Relaxed structures: Fd-3m C(110) on F-43m AlSb(110)

3 cells of C(110) on 1 of AlSb(110), with [1-1-2] along [1-10]; the film is strained by +0.0% and +0.0% in the plane and +0.1% along its normal. The learned potential PET-MAD placed the film on the substrate, for up to three pairs of terminations. DFT then relaxed up to 6 Å on each side of the interface, with the rest of the substrate held and the rest of the film rigid, and the same atoms of each slab alone.

The interface (Al11C66H6Sb11), relaxed in r2SCAN+rVV10:
94
Lattice="4.3594 0 0 0 6.1652 0 0 0 50.4" pbc="T T F"
Sb 2.175 1.735 6.646
Al 4.353 0.486 7.457
Al 2.182 3.056 8.974
Sb 0.002 4.606 9.113
Sb 2.181 1.57 11.227
Al 4.359 0.02 11.272
Al 2.18 3.083 13.43
Sb 0 4.624 13.43
Al 0 0 15.609
Sb 2.18 1.541 15.609
Al 2.18 3.083 17.789
Sb 0 4.624 17.789
Al 0 0 19.969
Sb 2.18 1.541 19.969
Al 2.18 3.083 22.148
Sb 0 4.624 22.148
Al 0 0.025 24.31
Sb 2.178 1.541 24.317
Al 2.177 3.154 26.421
Sb 4.356 4.678 26.493
Sb 2.454 1.793 28.77
Al 4.262 5.086 29.112
C 4.107 2.023 30.296
C 1.144 2.639 30.285
C 1.2 4.154 30.267
C 2.611 4.715 30.257
C 2.676 0.032 30.418
C 4.109 0.511 30.356
C 3.354 2.611 31.537
C 3.374 4.156 31.549
C 0.468 0.025 31.6
C 1.889 0.574 31.576
C 1.895 2.104 31.565
C 0.474 4.651 31.576
C 2.645 0.039 32.837
C 4.093 0.551 32.839
C 4.089 2.096 32.822
C 1.181 2.613 32.829
C 1.19 4.145 32.832
C 2.642 4.663 32.821
C 0.459 0.04 34.088
C 1.913 0.554 34.088
C 1.913 2.095 34.088
C 3.366 2.609 34.088
C 3.366 4.151 34.088
C 0.459 4.664 34.088
C 2.639 0.04 35.348
C 4.092 0.554 35.348
C 4.092 2.095 35.348
C 1.186 2.609 35.348
C 1.186 4.151 35.348
C 2.639 4.664 35.348
C 0.459 0.04 36.607
C 1.913 0.554 36.607
C 1.913 2.095 36.607
C 3.366 2.609 36.607
C 3.366 4.151 36.607
C 0.459 4.664 36.607
C 2.639 0.04 37.867
C 4.092 0.554 37.867
C 4.092 2.095 37.867
C 1.186 2.609 37.867
C 1.186 4.151 37.867
C 2.639 4.664 37.867
C 0.459 0.04 39.127
C 1.913 0.554 39.127
C 1.913 2.095 39.127
C 3.366 2.609 39.127
C 3.366 4.151 39.127
C 0.459 4.664 39.127
C 2.64 0.04 40.38
C 4.093 0.554 40.38
C 4.093 2.095 40.38
C 1.187 2.609 40.38
C 1.186 4.15 40.38
C 2.64 4.664 40.38
C 0.462 0.038 41.636
C 1.911 0.556 41.636
C 1.916 2.093 41.636
C 3.364 2.611 41.636
C 3.369 4.148 41.636
C 0.458 4.666 41.636
C 2.656 0.029 42.864
C 4.079 0.564 42.864
C 4.109 2.084 42.864
C 1.172 2.619 42.864
C 1.202 4.139 42.864
C 2.626 4.675 42.864
H 0.209 0.215 43.775
H 2.166 0.377 43.775
H 1.662 2.27 43.775
H 3.619 2.432 43.775
H 3.115 4.325 43.775
H 0.713 4.487 43.775

The strained slab of Fd-3m C(110) alone (C66H6), relaxed in r2SCAN+rVV10:
72
Lattice="4.3594 0 0 0 6.1652 0 0 0 26.88" pbc="T T F"
C 2.721 0.035 6.798
C 4 0.671 6.799
C 4.175 2.089 6.797
C 1.094 2.728 6.798
C 1.27 4.146 6.797
C 2.55 4.781 6.8
C 0.482 0.077 7.852
C 1.879 0.631 7.852
C 1.936 2.133 7.851
C 3.335 2.684 7.852
C 3.391 4.185 7.853
C 0.428 4.74 7.854
C 2.636 0.094 9.145
C 4.085 0.613 9.146
C 4.09 2.151 9.145
C 1.179 2.666 9.146
C 1.185 4.205 9.147
C 2.634 4.721 9.146
C 0.455 0.096 10.399
C 1.908 0.61 10.399
C 1.908 2.151 10.399
C 3.361 2.665 10.399
C 3.361 4.207 10.399
C 0.455 4.72 10.399
C 2.635 0.096 11.658
C 4.088 0.61 11.658
C 4.088 2.151 11.658
C 1.181 2.665 11.658
C 1.181 4.207 11.658
C 2.635 4.72 11.658
C 0.455 0.096 12.918
C 1.908 0.61 12.918
C 1.908 2.151 12.918
C 3.361 2.665 12.918
C 3.361 4.207 12.918
C 0.455 4.72 12.918
C 2.635 0.096 14.177
C 4.088 0.61 14.177
C 4.088 2.151 14.177
C 1.181 2.665 14.177
C 1.181 4.207 14.177
C 2.635 4.72 14.177
C 0.455 0.096 15.437
C 1.908 0.61 15.437
C 1.908 2.151 15.437
C 3.361 2.665 15.437
C 3.361 4.207 15.437
C 0.455 4.72 15.437
C 2.635 0.096 16.691
C 4.089 0.61 16.691
C 4.088 2.151 16.691
C 1.182 2.665 16.691
C 1.182 4.206 16.691
C 2.636 4.72 16.691
C 0.458 0.094 17.946
C 1.906 0.612 17.947
C 1.911 2.149 17.946
C 3.359 2.667 17.947
C 3.364 4.204 17.946
C 0.453 4.722 17.947
C 2.651 0.085 19.175
C 4.074 0.62 19.175
C 4.104 2.14 19.175
C 1.168 2.675 19.175
C 1.198 4.195 19.175
C 2.621 4.73 19.175
H 0.204 0.271 20.085
H 2.162 0.433 20.086
H 1.658 2.326 20.085
H 3.615 2.488 20.086
H 3.111 4.381 20.085
H 0.708 4.543 20.086
